Relaxed structures: I4/mmm Ba2ZrO4(110) on I-42d CuInSe2(101)

1 cell of Ba2ZrO4(110) on 1 of CuInSe2(101), with [1-10] along [010]; the film is strained by −2.2% and −3.4% in the plane and +2.1% along its normal. The learned potential PET-MAD placed the film on the substrate, for up to three pairs of terminations. DFT then relaxed up to 6 Å on each side of the interface, with the rest of the substrate held and the rest of the film rigid, and the same atoms of each slab alone.

The interface (14 Ba, 10 Cu, 10 In, 28 O, 20 Se and 7 Zr atoms), relaxed in r2SCAN+rVV10:
89
Lattice="5.7861 0 0 2.893 6.4874 0 0 0 60.48" pbc="T T F"
Se 1.609 2.059 6.892
Cu 5.787 0.679 7.665
Cu 6.081 3.376 8.26
Se 7.09 5.729 8.439
In 2.775 1.387 9.083
Se 4.431 3.284 9.898
In 2.871 5.309 10.487
Se 1.455 0.802 11.289
Cu 5.786 2.654 11.781
Se 7.058 4.598 12.429
Cu 2.893 0.055 13.076
Se 4.34 1.922 13.567
In 2.893 3.944 14.371
Se 4.514 5.888 15.018
In 5.786 1.345 15.666
Se 7.233 3.368 16.469
Cu 5.786 5.234 16.96
Se 4.165 0.691 17.608
Cu 2.893 2.635 18.255
Se 4.34 4.502 18.746
In 5.786 0.037 19.55
Se 1.621 1.981 20.197
In 5.786 3.926 20.844
Se 7.233 5.948 21.648
Cu 2.893 1.327 22.139
Se 4.165 3.271 22.787
Cu 2.893 5.216 23.434
Se 1.446 0.595 23.925
In 5.786 2.617 24.729
Se 7.407 4.561 25.376
In 2.893 0.018 26.023
Se 4.358 2.015 26.836
Cu 2.943 3.902 27.285
Se 4.165 5.864 27.961
Cu 5.691 1.242 28.71
Se 1.415 3.133 28.995
In 5.864 5.209 29.828
Se 4.51 0.637 30.712
In 2.827 2.602 31.067
Se 4.391 4.542 31.816
O 1.94 2.498 32.942
Ba 0.499 0.472 34.037
O 3.628 0.48 34.442
Ba 6.369 4.476 34.423
Zr 3.337 2.503 34.478
O 3.397 4.55 34.786
O 5.048 2.457 35.69
O 2.036 2.344 35.918
O 6.333 4.532 37.328
Ba 3.444 0.542 37.41
Zr 6.295 2.444 37.372
Ba 3.425 4.413 37.422
O 0.492 0.402 37.551
O 1.969 2.497 38.878
O 4.863 2.497 38.877
O 3.413 0.42 40.39
Ba 0.524 0.588 40.388
Zr 3.416 2.497 40.387
Ba 6.308 4.406 40.387
O 3.417 4.575 40.386
O 1.97 2.497 41.897
O 4.862 2.497 41.897
O 0.52 0.42 43.409
Ba 3.417 0.588 43.407
Zr 6.309 2.497 43.407
Ba 3.414 4.406 43.407
O 6.311 4.575 43.405
O 1.969 2.497 44.917
O 4.863 2.497 44.917
O 3.413 0.42 46.429
Ba 0.524 0.588 46.427
Zr 3.416 2.497 46.426
Ba 6.308 4.406 46.426
O 3.417 4.575 46.425
O 1.97 2.497 47.936
O 4.862 2.497 47.936
Ba 3.422 0.606 49.42
Ba 3.42 4.39 49.42
O 0.543 0.408 49.483
Zr 6.274 2.497 49.48
O 6.333 4.587 49.481
O 2.061 2.497 50.855
O 4.907 2.498 51
Ba 0.424 0.511 52.459
Zr 3.154 2.5 52.519
Ba 6.21 4.491 52.451
O 3.649 0.534 52.62
O 3.649 4.467 52.612
O 1.52 2.504 53.59

The strained slab of I4/mmm Ba2ZrO4(110) alone (14 Ba, 28 O and 7 Zr atoms), relaxed in r2SCAN+rVV10:
49
Lattice="5.7861 0 0 2.893 6.4874 0 0 0 33.6" pbc="T T F"
O 1.547 2.503 6.614
O 3.652 0.529 7.623
O 3.652 4.475 7.627
Ba 0.439 0.521 7.749
Zr 3.173 2.502 7.7
Ba 6.225 4.484 7.752
O 4.904 2.501 9.21
O 2.058 2.5 9.349
O 0.551 0.414 10.727
Zr 6.279 2.5 10.732
O 6.338 4.587 10.728
Ba 3.426 0.613 10.779
Ba 3.426 4.389 10.78
O 1.973 2.5 12.271
O 4.867 2.5 12.27
O 3.417 0.423 13.783
Ba 0.528 0.591 13.78
Zr 3.42 2.5 13.78
Ba 6.312 4.409 13.78
O 3.422 4.578 13.779
O 1.974 2.5 15.29
O 4.866 2.5 15.29
O 0.524 0.423 16.802
Ba 3.421 0.591 16.8
Zr 6.313 2.5 16.799
Ba 3.419 4.409 16.799
O 6.315 4.578 16.798
O 1.973 2.5 18.309
O 4.867 2.5 18.309
O 3.417 0.423 19.822
Ba 0.528 0.591 19.819
Zr 3.42 2.5 19.819
Ba 6.312 4.409 19.819
O 3.422 4.578 19.818
O 1.974 2.5 21.329
O 4.866 2.5 21.329
Ba 3.426 0.609 22.812
Ba 3.424 4.393 22.813
O 0.547 0.411 22.876
Zr 6.279 2.5 22.873
O 6.337 4.59 22.873
O 2.065 2.5 24.248
O 4.911 2.501 24.393
Ba 6.214 4.494 25.844
Ba 0.428 0.514 25.852
Zr 3.158 2.503 25.912
O 3.653 0.537 26.013
O 3.653 4.47 26.005
O 1.524 2.507 26.983

The interface (14 Ba, 10 Cu, 10 In, 28 O, 20 Se and 7 Zr atoms), relaxed in r2SCAN+rVV10:
89
Lattice="5.7861 0 0 2.893 6.4874 0 0 0 60.48" pbc="T T F"
Se 7.171 5.8 7.029
Se 4.601 3.359 8.197
In 3.33 1.174 8.405
In 2.916 5.156 8.971
Se 1.32 0.78 9.932
Cu 5.642 2.715 10.254
Se 7.078 4.567 10.967
Cu 2.911 0.029 11.596
Se 4.328 1.921 12.123
In 2.893 3.944 12.918
Se 4.514 5.888 13.565
In 5.786 1.345 14.213
Se 7.233 3.368 15.016
Cu 5.786 5.234 15.507
Se 4.165 0.691 16.155
Cu 2.893 2.635 16.802
Se 4.34 4.502 17.293
In 5.786 0.037 18.097
Se 1.621 1.981 18.744
In 5.786 3.926 19.391
Se 7.233 5.948 20.195
Cu 2.893 1.327 20.686
Se 4.165 3.271 21.333
Cu 2.893 5.216 21.981
Se 1.446 0.595 22.472
In 5.786 2.617 23.276
Se 7.407 4.561 23.923
In 2.893 0.018 24.57
Se 4.34 2.041 25.374
Cu 2.893 3.907 25.865
Se 4.165 5.852 26.512
Cu 5.776 1.289 27.162
Se 7.187 3.192 27.603
In 5.793 5.234 28.463
Se 4.564 0.63 29.14
In 2.914 2.58 29.622
Se 4.211 4.705 30.509
Cu 5.579 0.117 31.276
Se 1.489 1.857 31.611
Cu 5.819 3.693 31.875
O 7.572 6.306 32.979
Ba 2.993 4.098 33.817
O 5.615 4.176 33.815
Zr 6.019 6.183 34.229
Ba 5.874 1.638 34.447
O 2.96 1.675 34.681
O 4.311 5.95 35.59
O 7.22 5.836 35.775
O 5.825 1.588 37.187
Zr 2.986 5.965 37.203
Ba 2.965 1.454 37.299
Ba 5.842 4.123 37.332
O 2.983 3.941 37.465
O 4.41 6.044 38.742
O 7.303 6.044 38.742
Ba 5.856 1.466 40.252
O 2.966 1.634 40.255
O 5.855 3.966 40.251
Ba 2.965 4.135 40.252
Zr 5.856 6.044 40.252
O 4.41 6.044 41.762
O 7.303 6.044 41.762
Ba 2.962 1.466 43.272
O 5.859 1.634 43.274
O 2.962 3.966 43.27
Ba 5.858 4.135 43.271
Zr 2.963 6.044 43.271
O 4.41 6.044 44.781
O 7.303 6.044 44.781
Ba 5.856 1.466 46.291
O 2.966 1.634 46.294
O 5.855 3.966 46.29
Ba 2.965 4.135 46.291
Zr 5.856 6.044 46.291
O 4.41 6.044 47.801
O 7.303 6.044 47.801
Ba 2.958 1.447 49.284
O 5.837 1.646 49.347
O 2.94 3.954 49.345
Ba 5.852 4.151 49.285
Zr 2.998 6.044 49.345
O 7.212 6.044 50.72
O 4.366 6.043 50.864
Ba 5.955 1.543 52.324
Ba 3.062 4.05 52.316
Zr 6.118 6.041 52.383
O 2.73 1.519 52.485
O 5.624 4.074 52.477
O 7.753 6.037 53.455
